Relaxed structures from a DFT study of Al on Ga's site next to interstitial H in InGaZnO4 (P2/m); Ga and Zn ordered in rows

They can include metastable forms, forms that only their symmetry keeps from distorting, and reference structures, such as a clean host or a free molecule. Many lattices were held, and may come from another functional. Learned potentials proposed many of the starting structures, and made any amorphous part.

A supercell with the defect (1 Al, 23 Ga, 1 H, 24 In, 96 O and 24 Zn atoms, charge +1), relaxed in r2SCAN:
169
Lattice="-6.6269 -7.6318 8.5523 -6.6422 7.5823 -8.6074 -3.3892 -9.5682 -8.6349" pbc="T T T"
O -9.977 -1.897 -14.917
Ga -8.369 -2.912 -14.744
O -13.329 -5.8 -12.855
O -6.701 -5.778 -12.796
O -8.359 -2.918 -12.804
O -10.014 -0.077 -12.837
O -10.004 -5.784 -12.692
O -11.662 -2.928 -12.695
O -8.309 2.755 -12.669
In -11.677 -4.843 -11.689
In -8.358 -4.829 -11.677
In -10.014 -1.97 -11.694
In -6.695 -1.961 -11.674
In -8.335 0.896 -11.457
O -11.726 -6.771 -10.688
O -6.712 -3.88 -10.658
O -8.356 -6.735 -10.554
O -10.016 -3.881 -10.562
O -8.368 -1.056 -10.635
Zn -11.674 -6.735 -8.717
Zn -5.009 -6.74 -8.674
Zn -6.683 -3.877 -8.673
Ga -13.365 -9.611 -8.641
Ga -6.717 -9.588 -8.616
Ga -8.357 -6.733 -8.614
Ga -10.016 -3.881 -8.621
Zn -8.335 -1.033 -8.643
Ga -5.03 -1.004 -8.593
Ga -6.663 1.86 -8.555
Ga -8.315 4.717 -8.588
O -13.436 -7.696 -8.359
O -6.73 -7.701 -8.415
O -8.4 -4.85 -8.417
O -10.055 -2.002 -8.416
O -6.703 3.746 -8.381
O -9.972 -7.657 -8.321
O -11.626 -4.807 -8.313
O -4.979 -4.812 -8.279
O -6.623 -1.944 -8.286
O -8.279 0.924 -8.33
O -13.365 -9.65 -6.491
O -6.731 -9.6 -6.474
O -8.369 -6.745 -6.472
O -10.027 -3.888 -6.462
O -11.677 -1.043 -6.47
O -9.961 -9.556 -6.378
O -11.581 -6.694 -6.367
O -3.414 -3.852 -6.443
O -13.244 -3.83 -6.362
O -8.265 -0.972 -6.357
O -5.047 -1.01 -6.436
O -6.696 1.842 -6.447
O -9.905 1.886 -6.35
O -8.331 4.708 -6.444
O -4.926 -6.716 -6.314
O -6.612 -3.836 -6.341
O -4.934 4.774 -6.303
Ga -8.341 -10.52 -6.178
Ga -9.965 -7.674 -6.166
O -15.085 -6.814 -6.16
Ga -11.629 -4.806 -6.167
Zn -11.652 -10.563 -6.09
Zn -5.034 -10.518 -6.063
Zn -13.19 -7.76 -6.128
Zn -6.676 -7.669 -6.071
Al -3.424 -7.69 -6.124
Zn -8.327 -4.809 -6.072
Ga -5.005 -4.817 -6.14
Zn -9.977 -1.956 -6.062
Ga -6.646 -1.947 -6.137
Ga -8.296 0.909 -6.14
Zn -3.349 -1.911 -6.041
Zn -4.988 0.923 -6.039
Zn -6.638 3.78 -6.037
H -14.94 -6.773 -5.201
O -10.011 -13.372 -4.15
O -8.351 -10.509 -4.235
O -10 -7.677 -4.228
O -11.648 -4.816 -4.227
O -5.002 -4.804 -4.204
O -13.299 -1.957 -4.22
O -6.659 -1.944 -4.199
O -8.289 0.901 -4.205
O -11.639 -10.526 -4.112
O -6.664 -7.654 -4.096
O -13.345 -7.643 -4.127
O -8.306 -4.794 -4.093
O -9.95 -1.93 -4.083
O -3.308 -1.923 -4.065
O -11.596 0.899 -4.125
O -4.964 0.939 -4.062
In -8.353 -12.419 -3.183
In -11.668 -12.451 -3.103
In -10.002 -9.579 -3.087
In -6.686 -9.567 -3.078
In -11.65 -6.723 -3.115
In -8.332 -6.712 -3.087
In -5.012 -6.709 -3.095
In -13.295 -3.869 -3.109
In -9.978 -3.856 -3.083
In -6.66 -3.85 -3.08
In -3.343 -3.84 -3.068
In -11.629 -0.998 -3.081
In -8.306 -0.996 -3.058
In -4.991 -0.983 -3.066
In -9.942 1.853 -3.146
In -1.674 -0.967 -3.029
In -6.633 1.872 -3.047
In -3.319 1.886 -3.037
O -11.66 -14.384 -2.099
O -8.361 -14.344 -2.07
O -6.734 -11.506 -2.085
O -8.36 -8.631 -2.08
O -10.01 -5.777 -2.088
O -11.657 -2.913 -2.083
O -5.016 -2.903 -2.064
O -6.664 -0.047 -2.052
O -9.979 -11.51 -1.971
O -11.666 -8.624 -1.989
O -5.016 -8.605 -1.956
O -13.272 -5.76 -1.954
O -6.661 -5.755 -1.96
O -3.401 -5.742 -2.027
O -8.312 -2.899 -1.949
O -1.676 -2.882 -1.927
O -9.97 -0.01 -1.941
O -3.326 -0.021 -1.922
Ga -8.35 -14.34 -0.222
Zn -6.685 -11.472 -0.112
Zn -8.337 -8.613 -0.098
Zn -9.985 -5.751 -0.108
Zn -11.632 -2.894 -0.103
Zn -4.996 -2.876 -0.089
Zn -6.643 -0.027 -0.071
Ga -10.01 -11.502 -0.035
Ga -5.025 -8.616 -0.016
Ga -6.675 -5.756 -0.024
Zn -3.357 -5.73 -0.039
Ga -8.325 -2.897 -0.008
O -10.043 -9.616 0.148
O -8.388 -12.524 0.248
O -11.68 -6.755 0.17
O -5.063 -6.729 0.202
O -6.702 -3.87 0.194
O -8.359 -1.007 0.181
O -1.698 -0.975 0.212
O -6.633 -9.543 0.281
O -8.281 -6.676 0.286
O -9.934 -3.819 0.285
O -3.286 -3.787 0.322
O -11.589 -0.954 0.306
O -4.935 -0.947 0.315
O -9.868 -15.217 0.419
O -8.341 -2.91 2.13
O -8.264 -8.574 2.226
O -6.692 -5.767 2.151
O -9.915 -5.713 2.238
O -4.92 -2.837 2.278
Ga -6.643 -9.525 2.442
Ga -8.302 -6.686 2.427
Ga -9.946 -3.832 2.443
Ga -3.298 -3.801 2.445
Zn -8.324 -12.291 2.494
Zn -4.982 -6.689 2.498
Zn -6.632 -3.829 2.497
O -8.314 -6.706 4.372
In -6.646 -5.741 5.429
O -6.654 -7.613 6.534
Zn -6.633 -7.6 8.509
